Relaxed surfaces of Mg3Ga2SbPt6 (I4/mmm)

Miller indices refer to the conventional cell with roughly a = 4.1 Å, c = 45.8 Å. A slab's termination, or an adsorbate's site, needn't be the most stable one. Unless it was free, the lattice is the bulk crystal's, which may come from another functional.

A (001) slab (4 Ga, 6 Mg, 12 Pt and 2 Sb atoms), relaxed in RPBE:
24
Lattice="4.0705 0 0 0 4.0705 0 0 0 36.2975" pbc="T T F"
Sb 0 0 6.99
Pt 2.035 0 8.8
Pt 0 2.035 8.8
Mg 2.035 2.035 10.632
Ga 0 0 10.686
Pt 2.035 0 12.515
Pt 0 2.035 12.515
Ga 0 0 14.392
Mg 2.035 2.035 14.377
Pt 2.035 0 16.212
Pt 0 2.035 16.212
Mg 0 0 18.149
Mg 2.035 2.035 18.149
Pt 2.035 0 20.085
Pt 0 2.035 20.085
Ga 0 0 21.905
Mg 2.035 2.035 21.921
Pt 2.035 0 23.782
Pt 0 2.035 23.782
Ga 0 0 25.612
Mg 2.035 2.035 25.665
Pt 2.035 0 27.498
Pt 0 2.035 27.498
Sb 0 0 29.308

A (001) slab with Cl added as an adsorbate (1 Cl, 8 Ga, 12 Mg, 24 Pt and 4 Sb atoms), relaxed in RPBE with the first 42 atoms held:
49
Lattice="4.0705 4.0705 0 -4.0705 4.0705 0 0 0 36.2975" pbc="T T F"
Sb 0 0 5.74
Sb 0 4.071 5.74
Pt 0 2.035 7.55
Pt -2.035 4.071 7.55
Pt 2.035 4.071 7.55
Pt 0 6.106 7.55
Ga 0 0 9.436
Mg -2.035 2.035 9.382
Mg 2.035 2.035 9.382
Ga 0 4.071 9.436
Pt 0 2.035 11.265
Pt -2.035 4.071 11.265
Pt 2.035 4.071 11.265
Pt 0 6.106 11.265
Ga 0 0 13.142
Mg -2.035 2.035 13.127
Mg 2.035 2.035 13.127
Ga 0 4.071 13.142
Pt 0 2.035 14.962
Pt -2.035 4.071 14.962
Pt 2.035 4.071 14.962
Pt 0 6.106 14.962
Mg 0 0 16.899
Mg -2.035 2.035 16.899
Mg 2.035 2.035 16.899
Mg 0 4.071 16.899
Pt 0 2.035 18.835
Pt -2.035 4.071 18.835
Pt 2.035 4.071 18.835
Pt 0 6.106 18.835
Ga 0 0 20.655
Mg -2.035 2.035 20.671
Mg 2.035 2.035 20.671
Ga 0 4.071 20.655
Pt 0 2.035 22.532
Pt -2.035 4.071 22.532
Pt 2.035 4.071 22.532
Pt 0 6.106 22.532
Ga 0 0 24.362
Mg -2.035 2.035 24.415
Mg 2.035 2.035 24.415
Ga 0 4.071 24.362
Pt -2.047 4.074 26.222
Pt -0.004 6.117 26.222
Pt -0.001 2.033 26.254
Pt 2.038 4.071 26.254
Sb -0.02 4.091 28.033
Sb -0.087 0.087 28.15
Cl -1.376 1.376 30.005

A (001) slab with Cl added as an adsorbate (1 Cl, 8 Ga, 12 Mg, 24 Pt and 4 Sb atoms), relaxed in RPBE with the first 42 atoms held:
49
Lattice="4.0705 4.0705 0 -4.0705 4.0705 0 0 0 36.2975" pbc="T T F"
Sb 0 0 5.74
Sb 0 4.071 5.74
Pt 0 2.035 7.55
Pt -2.035 4.071 7.55
Pt 2.035 4.071 7.55
Pt 0 6.106 7.55
Ga 0 0 9.436
Mg -2.035 2.035 9.382
Mg 2.035 2.035 9.382
Ga 0 4.071 9.436
Pt 0 2.035 11.265
Pt -2.035 4.071 11.265
Pt 2.035 4.071 11.265
Pt 0 6.106 11.265
Ga 0 0 13.142
Mg -2.035 2.035 13.127
Mg 2.035 2.035 13.127
Ga 0 4.071 13.142
Pt 0 2.035 14.962
Pt -2.035 4.071 14.962
Pt 2.035 4.071 14.962
Pt 0 6.106 14.962
Mg 0 0 16.899
Mg -2.035 2.035 16.899
Mg 2.035 2.035 16.899
Mg 0 4.071 16.899
Pt 0 2.035 18.835
Pt -2.035 4.071 18.835
Pt 2.035 4.071 18.835
Pt 0 6.106 18.835
Ga 0 0 20.655
Mg -2.035 2.035 20.671
Mg 2.035 2.035 20.671
Ga 0 4.071 20.655
Pt 0 2.035 22.532
Pt -2.035 4.071 22.532
Pt 2.035 4.071 22.532
Pt 0 6.106 22.532
Ga 0 0 24.362
Mg -2.035 2.035 24.415
Mg 2.035 2.035 24.415
Ga 0 4.071 24.362
Pt 0 2.036 26.229
Pt 0 6.106 26.185
Pt -2.034 4.072 26.266
Pt 2.034 4.072 26.266
Sb 0 0.027 28.083
Sb 0 4.037 28.091
Cl 0 2.068 30.082

A (001) slab with Cl added as an adsorbate (1 Cl, 8 Ga, 12 Mg, 24 Pt and 4 Sb atoms), relaxed in RPBE with the first 42 atoms held:
49
Lattice="4.0705 4.0705 0 -4.0705 4.0705 0 0 0 36.2975" pbc="T T F"
Sb 0 0 5.74
Sb 0 4.071 5.74
Pt 0 2.035 7.55
Pt -2.035 4.071 7.55
Pt 2.035 4.071 7.55
Pt 0 6.106 7.55
Ga 0 0 9.436
Mg -2.035 2.035 9.382
Mg 2.035 2.035 9.382
Ga 0 4.071 9.436
Pt 0 2.035 11.265
Pt -2.035 4.071 11.265
Pt 2.035 4.071 11.265
Pt 0 6.106 11.265
Ga 0 0 13.142
Mg -2.035 2.035 13.127
Mg 2.035 2.035 13.127
Ga 0 4.071 13.142
Pt 0 2.035 14.962
Pt -2.035 4.071 14.962
Pt 2.035 4.071 14.962
Pt 0 6.106 14.962
Mg 0 0 16.899
Mg -2.035 2.035 16.899
Mg 2.035 2.035 16.899
Mg 0 4.071 16.899
Pt 0 2.035 18.835
Pt -2.035 4.071 18.835
Pt 2.035 4.071 18.835
Pt 0 6.106 18.835
Ga 0 0 20.655
Mg -2.035 2.035 20.671
Mg 2.035 2.035 20.671
Ga 0 4.071 20.655
Pt 0 2.035 22.532
Pt -2.035 4.071 22.532
Pt 2.035 4.071 22.532
Pt 0 6.106 22.532
Ga 0 0 24.362
Mg -2.035 2.035 24.415
Mg 2.035 2.035 24.415
Ga 0 4.071 24.362
Pt 0.005 2.035 26.237
Pt -2.035 4.076 26.237
Pt 2.035 4.065 26.237
Pt -0.005 6.106 26.237
Sb 0 0 28.093
Sb 0 4.071 28.093
Cl -2.035 2.035 29.632
